Relaxed point defects in Ag2HgSiTe4 (I-42m)

Each is one defect in a periodic cell, named by the atoms that it adds and removes. Nearby atoms may have rearranged, and its site needn't be the most stable one. Unless it was free, the lattice is the bulk crystal's, which may come from another functional.

One interstitial Cl atom (Ag12ClHg6Si6Te24, atomic moments summing to 0.7 μB), relaxed in r2SCAN:
49
Lattice="3.1618 -9.4855 -6.3245 3.1618 9.4855 -6.3245 9.4855 -3.1618 6.3245" pbc="T T T"
Ag 6.476 -3.034 -9.454
Te 7.742 -4.93 -7.907
Te 11.22 -1.363 -7.886
Te 7.736 1.391 -7.855
Te 4.877 4.885 -7.901
Te 4.873 -1.487 -7.828
Hg 9.429 -3.096 -6.464
Si 6.262 -6.322 -6.358
Hg 3.21 3.056 -6.413
Si 6.306 -0.04 -6.311
Hg 9.436 3.087 -6.275
Si 6.297 6.29 -6.329
Hg 3.127 -3.211 -6.244
Si 12.6 -0.017 -6.192
Te 7.736 -7.73 -4.91
Te 4.917 -4.88 -4.776
Te 11.252 -4.589 -4.834
Te 7.753 -1.455 -4.792
Te 4.902 1.411 -4.781
Te 7.808 4.962 -4.785
Te 4.945 7.845 -4.85
Te 14.135 -1.412 -4.742
Te 11.189 1.439 -4.683
Ag 6.342 3.216 -3.264
Ag 6.377 -9.389 -3.203
Ag 9.532 -6.213 -3.242
Ag 9.476 -0.053 -3.161
Ag 3.217 -6.294 -3.133
Ag 6.39 -3.199 -3.139
Ag 12.752 -3.085 -3.071
Ag 3.137 0.062 -3.124
Ag 12.604 3.233 -3.089
Te 8.047 1.746 -1.664
Te 4.528 -1.809 -1.633
Te 1.623 1.727 -1.551
Te 8.043 -4.703 -1.536
Te 10.873 -1.79 -1.535
Te 10.764 4.482 -1.474
Te 10.861 -8.094 -1.376
Hg 6.317 -0.071 -0.287
Hg 12.48 6.222 -0.101
Si 9.483 -3.262 0.018
Si 9.302 2.985 0.225
Te 8.058 -1.799 1.462
Te 11.214 1.773 1.505
Te 10.936 -4.61 1.59
Cl 7.974 1.649 1.73
Ag 9.588 0.043 3.08
Ag 6.4 -3.124 3.243

One interstitial Cl atom (Ag12ClHg6Si6Te24, charge +2, atomic moments summing to 0.7 μB), loosely relaxed in r2SCAN:
49
Lattice="3.1618 -9.4855 -6.3245 3.1618 9.4855 -6.3245 9.4855 -3.1618 6.3245" pbc="T T T"
Ag 6.282 -3.045 -9.417
Te 7.699 -4.875 -7.917
Te 4.945 4.676 -7.89
Te 11.293 -1.651 -7.752
Te 4.719 -1.416 -7.844
Cl 6.719 1.492 -7.045
Si 6.167 -6.141 -6.348
Hg 15.691 -3.271 -6.273
Hg 9.304 -3.204 -6.264
Si 12.642 -0.039 -6.301
Si 6.333 6.111 -6.316
Hg 3.156 3.134 -6.203
Si 5.886 -0.116 -6.002
Te 4.897 -4.475 -4.97
Te 7.834 4.626 -4.905
Te 11.246 -4.764 -4.764
Te 7.761 -1.267 -4.77
Te 11.126 1.353 -4.811
Te 4.917 7.616 -4.84
Te 7.66 -7.446 -4.705
Te 14.138 -1.372 -4.734
Te 4.541 1.317 -4.418
Ag 6.828 -10.022 -3.47
Ag 3.355 -6.104 -3.467
Ag 6.249 3.13 -3.228
Ag 9.417 6.118 -3.223
Ag 9.551 -6.114 -3.12
Ag 12.628 -3 -3.12
Ag 6.324 -2.93 -3.142
Ag 12.598 2.921 -3.062
Ag 9.393 0.145 -2.96
Ag 2.77 -0.095 -2.9
Te 5.674 -7.619 -2.746
Te 10.769 -8.073 -1.613
Te 8.115 -4.347 -1.588
Te 4.452 -1.765 -1.506
Te 10.9 -1.627 -1.463
Te 10.888 4.479 -1.527
Te 1.53 1.805 -1.385
Te 7.842 1.777 -1.394
Hg 6.645 -6.345 -0.257
Hg 6.521 -0.441 -0.17
Hg 12.333 -6.247 -0.141
Si 9.523 -3.106 0.083
Si 9.43 3.152 0.091
Te 10.761 -4.683 1.624
Te 10.927 1.784 1.602
Te 8.083 -1.796 1.705
Ag 9.474 0.082 3.167
